Relaxed structures: Fm-3m Ar(111) on Pnma LaGaO3(110)

9 cells of Ar(111) on 2 of LaGaO3(110), with [1-10] along [1-11]; the film is strained by +0.4% and +0.1% in the plane and +0.0% along its normal. The learned potential PET-MAD placed the film on the substrate, for up to three pairs of terminations. DFT then relaxed up to 6 Å on each side of the interface, with the rest of the substrate held and the rest of the film rigid, and the same atoms of each slab alone.

The interface (Ar63Ga36La36O108), relaxed in r2SCAN+rVV10:
243
Lattice="5.5103 9.5152 0 -5.5103 9.5152 0 0 0 56" pbc="T T F"
O -0.409 1.419 7.375
O -0.408 10.934 7.375
O 1.742 3.719 7.503
La -2.681 11.079 7.475
La 2.829 11.079 7.475
O 1.742 13.234 7.503
O -3.639 9.005 7.589
O 1.872 9.005 7.589
Ga -5.269 9.574 8.439
Ga 0.242 9.574 8.439
Ga -2.753 14.199 8.623
Ga 2.757 14.199 8.623
O -1.369 5.788 9.05
O -1.369 15.304 9.05
La 0.157 3.271 9.507
La -2.782 7.884 9.487
La 2.728 7.884 9.487
La 0.157 12.786 9.507
O 0.288 8.027 9.604
O -1.553 9.93 9.586
O 3.957 9.93 9.586
O -4.25 10.714 9.608
O 1.261 10.714 9.608
O -2.194 12.64 9.568
O 3.316 12.64 9.568
O 0.288 17.543 9.604
O 1.483 5.425 9.803
O 1.483 14.94 9.803
Ga -0.058 6.349 10.557
Ga -0.058 15.864 10.557
Ga -2.687 11.102 10.705
Ga 2.823 11.102 10.705
O -1.504 7.24 11.521
O 4.006 7.24 11.521
O -0.384 4.717 11.655
La -0.032 9.436 11.678
O -0.384 14.232 11.655
La -0.033 18.951 11.678
O 1.574 2.729 11.759
O -3.117 9.529 11.822
O 2.393 9.529 11.822
O 1.574 12.245 11.759
La -2.787 4.856 11.924
La 2.724 4.856 11.924
O -1.207 11.541 11.877
O 4.303 11.541 11.877
O 1.244 6.99 12.018
O 1.244 16.506 12.018
Ga 0 3.183 12.889
Ga -2.755 7.941 12.889
Ga 2.755 7.941 12.889
Ga 0 12.698 12.889
O -1.233 8.883 13.724
O 4.277 8.883 13.724
La -2.727 11.041 13.91
La 2.784 11.041 13.91
O 1.233 4.294 13.964
O -2.374 6.325 13.969
O 3.137 6.325 13.969
O 1.233 13.809 13.964
O 0.382 1.625 14.05
O -1.522 3.656 14.056
La 0.028 6.424 14.109
O 0.382 11.14 14.05
O -1.522 13.171 14.056
La 0.028 15.94 14.109
O -3.988 8.583 14.295
O 1.522 8.583 14.295
Ga 0 0.01 15.131
Ga -2.755 4.767 15.131
Ga 2.755 4.767 15.131
Ga 0 9.525 15.131
O -1.522 10.467 15.966
O 3.988 10.467 15.966
La -0.028 3.11 16.152
O 1.522 5.878 16.206
O -0.382 7.91 16.211
La -0.028 12.626 16.152
O 1.522 15.394 16.206
O -0.382 17.425 16.211
O -1.233 5.24 16.298
O -3.137 12.725 16.293
O 2.374 12.725 16.293
O -1.233 14.756 16.298
La -2.784 8.009 16.351
La 2.727 8.009 16.351
O -4.277 10.167 16.537
O 1.233 10.167 16.537
Ga 0 6.352 17.373
Ga -2.755 11.109 17.373
Ga 2.755 11.109 17.373
Ga 0 15.867 17.373
O -1.233 2.536 18.209
O -1.233 12.051 18.209
O -4.277 7.463 18.448
O 1.233 7.463 18.448
La -2.727 14.21 18.395
La 2.784 14.21 18.395
O 0.382 4.794 18.535
O -1.522 6.825 18.54
O -2.374 9.494 18.453
O 3.137 9.494 18.453
O 0.382 14.309 18.535
O -1.522 16.34 18.54
La 0.028 0.078 18.593
La 0.028 9.593 18.593
O -3.988 11.752 18.779
O 1.522 11.752 18.779
Ga 0 3.178 19.615
Ga -2.755 7.936 19.615
Ga 2.755 7.936 19.615
Ga 0 12.694 19.615
O -1.522 4.12 20.451
O -1.522 13.635 20.451
La -0.028 6.279 20.637
La -0.028 15.794 20.637
O -0.382 1.563 20.696
O -3.988 9.047 20.69
O 1.522 9.047 20.69
O -0.382 11.078 20.696
O -3.137 6.378 20.777
O 2.374 6.378 20.777
O -1.233 8.409 20.782
O 4.277 8.409 20.782
La -2.784 11.177 20.836
La 2.727 11.177 20.836
O 1.233 3.821 21.022
O 1.233 13.336 21.022
Ga -2.753 4.772 21.856
Ga 2.757 4.771 21.856
Ga -0.014 9.529 21.889
Ga 5.496 9.53 21.891
O -1.245 5.718 22.729
O -1.245 15.23 22.733
La -2.736 7.856 22.832
La 2.777 7.857 22.831
O -4.31 10.686 22.892
O 1.198 10.683 22.895
O -2.395 12.694 22.931
O 3.113 12.694 22.928
O -1.58 9.974 22.999
O 3.926 9.973 22.994
La 0.022 3.277 23.061
O 0.385 7.99 23.105
La 0.026 12.793 23.065
O 0.382 17.504 23.101
O 1.507 5.467 23.238
O 1.508 14.981 23.239
Ga -2.826 11.129 24.054
Ga 2.685 11.126 24.054
Ga 0.051 6.353 24.191
Ga 0.053 15.873 24.19
O -1.478 7.285 24.957
O 4.029 7.282 24.96
O -0.303 4.679 25.143
O -1.264 11.512 25.136
O 4.249 11.505 25.125
O 1.543 2.794 25.184
La -0.146 9.453 25.247
O -3.309 9.579 25.176
O 2.201 9.573 25.18
O 1.546 12.301 25.181
O -0.292 14.198 25.15
La -2.736 4.826 25.281
La 2.778 4.833 25.278
La 5.363 9.447 25.264
O 1.367 6.912 25.709
O 1.372 16.441 25.692
Ga -2.754 8.027 26.126
Ga 2.748 8.018 26.133
Ga -0.225 3.109 26.291
Ga -0.229 12.642 26.302
O -1.832 3.668 27.17
O -1.847 13.201 27.172
O 0.396 1.692 27.323
O -1.755 8.998 27.251
O 3.741 8.985 27.265
La -2.823 11.14 27.317
La 2.687 11.131 27.329
O 0.402 11.258 27.355
Ar -0.672 6.304 28.971
Ar 1.066 15.699 28.958
Ar 2.955 6.36 29.404
Ar 1.051 9.4 30.071
Ar 1.063 3.372 30.237
Ar 4.783 9.513 30.325
Ar -2.652 9.761 30.335
Ar 2.855 12.675 30.385
Ar -0.751 12.806 30.373
Ar -2.628 6.92 32.282
Ar 1.032 7.212 33.089
Ar -0.752 16.722 33.172
Ar -0.755 4.042 33.337
Ar -4.429 10.409 33.343
Ar -0.764 10.399 33.292
Ar 2.884 10.395 33.291
Ar -2.617 13.603 33.333
Ar 1.061 13.569 33.382
Ar -0.76 1.953 36.281
Ar -2.597 5.124 36.281
Ar 1.077 5.124 36.281
Ar -4.434 8.296 36.281
Ar -0.76 8.296 36.281
Ar 2.913 8.296 36.281
Ar -2.597 11.468 36.281
Ar 1.077 11.468 36.281
Ar -0.76 14.64 36.281
Ar 1.077 3.01 39.269
Ar -0.76 6.182 39.269
Ar 2.913 6.182 39.269
Ar -2.597 9.353 39.269
Ar 1.077 9.353 39.269
Ar 4.75 9.353 39.269
Ar -0.76 12.525 39.269
Ar 2.913 12.525 39.269
Ar 1.077 15.697 39.269
Ar -0.76 4.067 42.258
Ar -2.597 7.239 42.258
Ar 1.077 7.239 42.258
Ar -4.434 10.411 42.258
Ar -0.76 10.411 42.258
Ar 2.913 10.411 42.258
Ar -2.597 13.582 42.258
Ar 1.077 13.582 42.258
Ar -0.76 16.754 42.258
Ar -0.752 1.94 45.388
Ar -2.589 5.111 45.388
Ar 1.085 5.111 45.388
Ar -4.426 8.283 45.388
Ar -0.752 8.283 45.388
Ar 2.921 8.283 45.388
Ar -2.589 11.455 45.388
Ar 1.085 11.455 45.388
Ar -0.752 14.627 45.388
Ar 1.081 3 48.472
Ar -0.756 6.172 48.472
Ar 2.917 6.172 48.472
Ar -2.593 9.343 48.472
Ar 1.08 9.343 48.472
Ar 4.754 9.343 48.472
Ar -0.756 12.515 48.472
Ar 2.917 12.515 48.472
Ar 1.081 15.687 48.472

The strained slab of Fm-3m Ar(111) alone (Ar63), relaxed in r2SCAN+rVV10:
63
Lattice="5.5103 9.5152 0 -5.5103 9.5152 0 0 0 32" pbc="T T F"
Ar 0.774 2.961 6.772
Ar -1.076 6.136 6.776
Ar 2.602 6.129 6.774
Ar -2.913 9.313 6.776
Ar 0.768 9.315 6.777
Ar 4.433 9.296 6.778
Ar -1.078 12.483 6.774
Ar 2.606 12.477 6.787
Ar 0.769 15.644 6.774
Ar -1.078 4.022 9.851
Ar -2.906 7.198 9.855
Ar 0.772 7.196 9.856
Ar -4.756 10.37 9.861
Ar -1.084 10.37 9.86
Ar 2.594 10.381 9.851
Ar -2.915 13.542 9.859
Ar 0.758 13.54 9.857
Ar -1.091 16.713 9.852
Ar -0.643 2.094 13.037
Ar -2.48 5.266 13.037
Ar 1.193 5.266 13.037
Ar -4.317 8.438 13.037
Ar -0.643 8.438 13.037
Ar 3.03 8.438 13.037
Ar -2.48 11.609 13.037
Ar 1.193 11.609 13.037
Ar -0.643 14.781 13.037
Ar 1.193 3.151 16.026
Ar -0.643 6.323 16.026
Ar 3.03 6.323 16.026
Ar -2.48 9.495 16.026
Ar 1.193 9.495 16.026
Ar 4.867 9.495 16.026
Ar -0.643 12.667 16.026
Ar 3.03 12.667 16.026
Ar 1.193 15.838 16.026
Ar -0.643 4.209 19.014
Ar -2.48 7.38 19.014
Ar 1.193 7.38 19.014
Ar -4.317 10.552 19.014
Ar -0.643 10.552 19.014
Ar 3.03 10.552 19.014
Ar -2.48 13.724 19.014
Ar 1.193 13.724 19.014
Ar -0.643 16.896 19.014
Ar -0.635 2.081 22.144
Ar -2.472 5.253 22.144
Ar 1.201 5.253 22.144
Ar -4.309 8.425 22.144
Ar -0.635 8.425 22.144
Ar 3.038 8.425 22.144
Ar -2.472 11.596 22.144
Ar 1.201 11.596 22.144
Ar -0.635 14.768 22.144
Ar 1.197 3.141 25.228
Ar -0.64 6.313 25.228
Ar 3.034 6.313 25.228
Ar -2.476 9.485 25.228
Ar 1.197 9.485 25.228
Ar 4.871 9.485 25.228
Ar -0.64 12.657 25.228
Ar 3.034 12.657 25.228
Ar 1.197 15.828 25.228

The interface (Ar63Ga36La36O108), relaxed in r2SCAN+rVV10:
243
Lattice="5.5103 9.5152 0 -5.5103 9.5152 0 0 0 56" pbc="T T F"
O -0.113 8.693 7.127
O -0.113 18.208 7.127
La 0.134 6.468 7.493
La 0.134 15.983 7.493
O -2.997 6.509 7.701
O 2.514 6.509 7.701
O 0.97 4.206 7.832
O 0.97 13.721 7.832
Ga 0.012 0.022 8.667
Ga 2.568 4.84 8.657
Ga 0.012 9.538 8.667
Ga 2.568 14.355 8.657
O -1.149 5.676 9.37
O -1.149 15.191 9.37
O -4.335 10.621 9.588
O 1.175 10.621 9.588
O -2.359 12.8 9.643
O 3.152 12.8 9.643
La 0.051 3.336 9.748
La -2.696 7.848 9.665
La 2.814 7.848 9.665
O 0.387 7.913 9.694
O -1.496 9.979 9.685
O 4.014 9.979 9.685
La 0.051 12.851 9.748
O 0.387 17.428 9.694
O 1.58 5.501 10.15
O 1.58 15.017 10.15
Ga -2.748 11.149 10.63
Ga 2.762 11.149 10.63
Ga 0.005 6.353 10.864
Ga 0.005 15.868 10.864
O -1.515 7.277 11.651
O 3.995 7.277 11.651
O 1.499 2.657 11.844
O 1.499 12.172 11.844
La -0.002 0.012 11.858
O -0.361 4.754 11.926
La -0.002 9.527 11.858
O -3.102 9.553 11.899
O 2.408 9.553 11.899
O -0.361 14.27 11.926
O -1.274 11.615 11.951
O 4.237 11.615 11.951
La -2.76 4.775 12.062
La 2.75 4.775 12.062
O 1.208 7.063 12.239
O 1.208 16.578 12.239
Ga 0 3.183 13.032
Ga -2.755 7.941 13.032
Ga 2.755 7.941 13.032
Ga 0 12.698 13.032
O -1.233 8.883 13.868
O 4.277 8.883 13.868
O 1.233 4.294 14.108
O -2.374 6.325 14.113
O 3.137 6.325 14.113
La -2.727 11.041 14.054
La 2.784 11.041 14.054
O 1.233 13.809 14.108
O 0.382 1.625 14.194
O -1.522 3.656 14.199
O 0.382 11.14 14.194
O -1.522 13.171 14.199
La 0.028 6.424 14.253
La 0.028 15.94 14.253
O -3.988 8.583 14.439
O 1.522 8.583 14.439
Ga 0 0.01 15.275
Ga -2.755 4.767 15.275
Ga 2.755 4.767 15.275
Ga 0 9.525 15.275
O -1.522 10.467 16.11
O 3.988 10.467 16.11
La -0.028 3.11 16.296
O 1.522 5.878 16.35
La -0.028 12.626 16.296
O 1.522 15.394 16.35
O -1.233 5.24 16.442
O -0.382 7.91 16.355
O -3.137 12.725 16.436
O 2.374 12.725 16.436
O -1.233 14.756 16.442
O -0.382 17.425 16.355
La -2.784 8.009 16.495
La 2.727 8.009 16.495
O -4.277 10.167 16.681
O 1.233 10.167 16.681
Ga 0 6.352 17.517
Ga -2.755 11.109 17.517
Ga 2.755 11.109 17.517
Ga 0 15.867 17.517
O -1.233 2.536 18.352
O -1.233 12.051 18.352
La -2.727 14.21 18.538
La 2.784 14.21 18.538
O -4.277 7.463 18.592
O 1.233 7.463 18.592
O -2.374 9.494 18.597
O 3.137 9.494 18.597
La 0.028 0.078 18.737
O 0.382 4.794 18.678
O -1.522 6.825 18.684
La 0.028 9.593 18.737
O 0.382 14.309 18.678
O -1.522 16.34 18.684
O -3.988 11.752 18.923
O 1.522 11.752 18.923
Ga 0 3.178 19.759
Ga -2.755 7.936 19.759
Ga 2.755 7.936 19.759
Ga 0 12.694 19.759
O -1.522 4.12 20.595
O -1.522 13.635 20.595
O -0.382 1.563 20.839
La -0.028 6.279 20.781
O -3.988 9.047 20.834
O 1.522 9.047 20.834
O -0.382 11.078 20.839
La -0.028 15.794 20.781
O -3.137 6.378 20.921
O 2.374 6.378 20.921
O -1.233 8.409 20.926
O 4.277 8.409 20.926
La -2.784 11.177 20.98
La 2.727 11.177 20.98
O 1.233 3.821 21.165
O 1.233 13.336 21.165
Ga 0.006 0.01 22.017
Ga -2.747 4.756 22.01
Ga 0.004 9.524 22.021
Ga -2.75 14.273 22.003
O -1.191 5.645 22.781
O -1.193 15.155 22.779
La -2.746 7.915 22.975
La 2.761 7.919 22.971
O 0.369 7.952 23.138
O -4.226 10.606 23.081
O 1.288 10.602 23.064
O -2.404 12.664 23.145
O 3.115 12.658 23.126
O 0.37 17.463 23.129
La -0.002 3.188 23.178
O -1.482 10.049 23.222
O 4.03 10.044 23.203
La 0.002 12.698 23.169
O 1.532 5.439 23.412
O 1.543 14.947 23.419
Ga -0.011 6.344 24.19
Ga -0.004 15.856 24.181
Ga -2.766 11.062 24.405
Ga 2.75 11.06 24.382
O -1.586 7.197 24.892
O 3.923 7.18 24.886
O 1.477 2.709 25.346
O -0.414 4.77 25.309
La -0.034 9.381 25.306
O 1.477 12.204 25.304
O -0.409 14.263 25.278
La -0.064 18.887 25.291
La 2.706 4.825 25.386
O -3.169 9.413 25.391
O 2.369 9.394 25.353
La 2.675 14.347 25.435
O -1.203 2.081 25.473
O -1.208 11.597 25.509
O 1.145 7.026 25.739
O 1.136 16.536 25.717
Ga 0 12.697 26.335
Ga -0.028 3.182 26.351
Ga 2.924 7.829 26.371
Ga -2.576 7.863 26.373
O -1.002 8.516 27.208
O 4.488 8.505 27.204
O 3.05 6.147 27.348
O -2.484 6.208 27.355
La -0.13 6.274 27.644
La -0.105 15.809 27.638
O 0.394 13.597 27.799
O 0.132 4.032 27.886
Ar 1.688 10.58 28.621
Ar -2.41 11.605 28.894
Ar -3.912 8.351 29.743
Ar -0.466 1.73 30.284
Ar -2.244 4.91 30.441
Ar 3.452 7.996 30.458
Ar -0.272 8.099 30.466
Ar 1.523 4.98 30.599
Ar -0.377 14.393 30.753
Ar -2.372 9.015 33.151
Ar 1.37 2.691 33.414
Ar -0.498 12.079 33.41
Ar 3.192 12.185 33.367
Ar -0.4 5.882 33.501
Ar 1.456 8.997 33.459
Ar 5.1 9.046 33.461
Ar 3.306 5.87 33.587
Ar 1.477 15.383 33.555
Ar -0.327 3.778 36.459
Ar -2.164 6.95 36.459
Ar 1.51 6.95 36.459
Ar -4 10.122 36.459
Ar -0.327 10.122 36.459
Ar 3.347 10.122 36.459
Ar -2.164 13.293 36.459
Ar 1.51 13.293 36.459
Ar -0.327 16.465 36.459
Ar -0.327 1.664 39.447
Ar -2.164 4.835 39.447
Ar 1.51 4.835 39.447
Ar -4 8.007 39.447
Ar -0.327 8.007 39.447
Ar 3.347 8.007 39.447
Ar -2.164 11.179 39.447
Ar 1.51 11.179 39.447
Ar -0.327 14.351 39.447
Ar 1.51 2.721 42.436
Ar -0.327 5.893 42.436
Ar 3.347 5.893 42.436
Ar -2.164 9.064 42.436
Ar 1.51 9.064 42.436
Ar 5.183 9.064 42.436
Ar -0.327 12.236 42.436
Ar 3.347 12.236 42.436
Ar 1.51 15.408 42.436
Ar -0.319 3.765 45.566
Ar -2.156 6.937 45.566
Ar 1.518 6.937 45.566
Ar -3.993 10.108 45.566
Ar -0.319 10.108 45.566
Ar 3.355 10.108 45.566
Ar -2.156 13.28 45.566
Ar 1.518 13.28 45.566
Ar -0.319 16.452 45.566
Ar -0.323 1.654 48.65
Ar -2.16 4.825 48.65
Ar 1.514 4.825 48.65
Ar -3.997 7.997 48.65
Ar -0.323 7.997 48.65
Ar 3.351 7.997 48.65
Ar -2.16 11.169 48.65
Ar 1.514 11.169 48.65
Ar -0.323 14.341 48.65

The interface (Ar63Ga36La36O108), relaxed in r2SCAN+rVV10:
243
Lattice="5.5103 9.5152 0 -5.5103 9.5152 0 0 0 56" pbc="T T F"
O -3.104 6.041 7.279
O 2.406 6.041 7.279
La 0.139 6.249 7.411
O -0.902 8.413 7.354
O 4.608 8.413 7.354
La 0.14 15.765 7.411
O -0.754 4.139 7.542
O -0.754 13.655 7.542
Ga -2.413 4.709 8.334
Ga -2.413 14.225 8.334
Ga -0.029 9.45 8.531
Ga -0.03 18.965 8.531
O -4.273 10.619 9.174
O 1.237 10.619 9.174
O -1.387 5.893 9.431
La -2.594 7.907 9.36
La 2.917 7.907 9.36
O -1.387 15.408 9.431
O 0.554 7.936 9.549
O -2.482 12.787 9.549
O 3.028 12.787 9.549
O 0.554 17.451 9.549
La 0.02 3.222 9.581
O 1.295 5.295 9.639
O -1.426 10.04 9.631
O 4.084 10.04 9.631
La 0.02 12.737 9.581
O 1.295 14.81 9.639
Ga -2.778 11.11 10.483
Ga 2.732 11.11 10.483
Ga 0.038 6.351 10.677
Ga 0.038 15.866 10.677
O -1.408 7.419 11.49
O 4.102 7.419 11.49
O 1.475 2.617 11.65
O -0.388 4.748 11.731
La 2.717 4.785 11.741
O -3.139 9.55 11.7
La -0.021 9.518 11.707
O 2.372 9.55 11.7
La 5.49 9.518 11.707
O 1.475 12.132 11.65
O -0.388 14.263 11.731
La 2.717 14.301 11.741
O -1.282 11.63 11.767
O 4.228 11.63 11.767
O 1.328 6.92 11.998
O 1.328 16.435 11.998
Ga 0 3.183 12.832
Ga -2.755 7.941 12.832
Ga 2.755 7.941 12.832
Ga 0 12.698 12.832
O -1.233 8.883 13.668
O 4.277 8.883 13.668
O 1.233 4.294 13.907
O -2.374 6.325 13.913
O 3.137 6.325 13.913
La -2.727 11.041 13.854
La 2.784 11.041 13.854
O 1.233 13.809 13.907
O 0.382 1.625 13.994
O -1.522 3.656 13.999
O 0.382 11.14 13.994
O -1.522 13.171 13.999
La 0.028 6.424 14.053
La 0.028 15.94 14.053
O -3.988 8.583 14.239
O 1.522 8.583 14.239
Ga 0 0.01 15.074
Ga -2.755 4.767 15.074
Ga 2.755 4.767 15.074
Ga 0 9.525 15.074
O -1.522 10.467 15.91
O 3.988 10.467 15.91
La -0.028 3.11 16.096
O 1.522 5.878 16.149
La -0.028 12.626 16.096
O 1.522 15.394 16.149
O -1.233 5.24 16.241
O -0.382 7.91 16.155
O -3.137 12.725 16.236
O 2.374 12.725 16.236
O -1.233 14.756 16.241
O -0.382 17.425 16.155
La -2.784 8.009 16.295
La 2.727 8.009 16.295
O -4.277 10.167 16.481
O 1.233 10.167 16.481
Ga 0 6.352 17.317
Ga -2.755 11.109 17.317
Ga 2.755 11.109 17.317
Ga 0 15.867 17.317
O -1.233 2.536 18.152
O -1.233 12.051 18.152
La -2.727 14.21 18.338
La 2.784 14.21 18.338
O -4.277 7.463 18.392
O 1.233 7.463 18.392
O -2.374 9.494 18.397
O 3.137 9.494 18.397
La 0.028 0.078 18.537
O 0.382 4.794 18.478
O -1.522 6.825 18.483
La 0.028 9.593 18.537
O 0.382 14.309 18.478
O -1.522 16.34 18.483
O -3.988 11.752 18.723
O 1.522 11.752 18.723
Ga 0 3.178 19.559
Ga -2.755 7.936 19.559
Ga 2.755 7.936 19.559
Ga 0 12.694 19.559
O -1.522 4.12 20.394
O -1.522 13.635 20.394
O -0.382 1.563 20.639
La -0.028 6.279 20.58
O -3.988 9.047 20.634
O 1.522 9.047 20.634
O -0.382 11.078 20.639
La -0.028 15.794 20.58
O -3.137 6.378 20.72
O 2.374 6.378 20.72
O -1.233 8.409 20.726
O 4.277 8.409 20.726
La -2.784 11.177 20.779
La 2.727 11.177 20.779
O 1.233 3.821 20.965
O 1.233 13.336 20.965
Ga 2.726 4.778 21.812
Ga -5.495 9.511 21.798
Ga 0.016 9.511 21.799
Ga 2.727 14.294 21.812
O -1.349 5.798 22.655
O -1.349 15.308 22.652
La 0.002 3.183 22.93
La -2.716 7.932 22.884
La 2.796 7.929 22.885
O 0.389 7.956 22.913
O -4.224 10.589 22.866
O 1.289 10.585 22.866
O -2.38 12.676 22.944
La 0.003 12.697 22.927
O 3.128 12.675 22.941
O 0.39 17.47 22.91
O -1.463 10.094 22.988
O 4.045 10.091 22.984
O 1.388 5.285 23.143
O 1.385 14.793 23.14
Ga -0.046 6.36 23.972
Ga -0.044 15.87 23.967
Ga -2.737 11.104 24.149
Ga 2.776 11.104 24.145
O 1.424 2.664 25.015
O -1.31 7.44 25.012
O 4.2 7.424 25.004
O 1.416 12.164 25.016
O -0.56 4.766 25.074
O -3.047 9.426 25.074
O 2.478 9.428 25.082
La -0.006 9.497 25.073
O -0.557 14.27 25.073
La -0.013 19.002 25.073
O 1.379 6.797 25.209
O 1.383 16.303 25.196
La 2.603 4.798 25.255
La 2.599 14.301 25.261
O 4.274 11.611 25.437
O -1.248 11.597 25.467
Ga 0.023 3.261 26.1
Ga 0.017 12.764 26.106
Ga -3.058 7.951 26.26
Ga 2.446 7.966 26.276
O -4.702 8.527 27.09
O 0.8 8.545 27.101
O 0.872 4.296 27.288
La -0.12 6.453 27.29
O -2.405 6.584 27.318
O 3.116 6.623 27.34
O 0.873 13.796 27.291
La -0.113 15.957 27.289
Ar 3.725 10.924 28.688
Ar -3.333 11.097 28.719
Ar 0.176 11.167 29.364
Ar -1.807 14.192 30.065
Ar -1.769 8.211 30.249
Ar 1.92 8.12 30.336
Ar 1.954 14.292 30.34
Ar 0.031 17.426 30.326
Ar 0.013 5.029 30.39
Ar 0.019 1.709 31.992
Ar -1.836 11.244 32.519
Ar 1.89 11.242 32.699
Ar 1.881 4.87 33.405
Ar -3.644 8.118 33.411
Ar 0.02 8.111 33.416
Ar 3.72 8.116 33.445
Ar 0.003 14.394 33.372
Ar -1.804 4.874 33.462
Ar 0.03 5.961 36.364
Ar -1.807 9.132 36.364
Ar 1.867 9.132 36.364
Ar -3.643 12.304 36.364
Ar 0.03 12.304 36.364
Ar 3.704 12.304 36.364
Ar -1.807 15.476 36.364
Ar 1.867 15.476 36.364
Ar 0.03 18.648 36.364
Ar 0.03 3.846 39.352
Ar -1.807 7.018 39.352
Ar 1.867 7.018 39.352
Ar -3.643 10.19 39.352
Ar 0.03 10.19 39.352
Ar 3.704 10.19 39.352
Ar -1.807 13.361 39.352
Ar 1.867 13.361 39.352
Ar 0.03 16.533 39.352
Ar 0.03 1.732 42.341
Ar -1.807 4.904 42.341
Ar 1.867 4.904 42.341
Ar -3.643 8.075 42.341
Ar 0.03 8.075 42.341
Ar 3.704 8.075 42.341
Ar -1.807 11.247 42.341
Ar 1.867 11.247 42.341
Ar 0.03 14.419 42.341
Ar 0.038 5.948 45.471
Ar -1.799 9.119 45.471
Ar 1.875 9.119 45.471
Ar -3.635 12.291 45.471
Ar 0.038 12.291 45.471
Ar 3.712 12.291 45.471
Ar -1.799 15.463 45.471
Ar 1.875 15.463 45.471
Ar 0.038 18.635 45.471
Ar 0.034 3.836 48.555
Ar -1.803 7.008 48.555
Ar 1.871 7.008 48.555
Ar -3.639 10.18 48.555
Ar 0.034 10.18 48.555
Ar 3.708 10.18 48.555
Ar -1.803 13.351 48.555
Ar 1.871 13.351 48.555
Ar 0.034 16.523 48.555
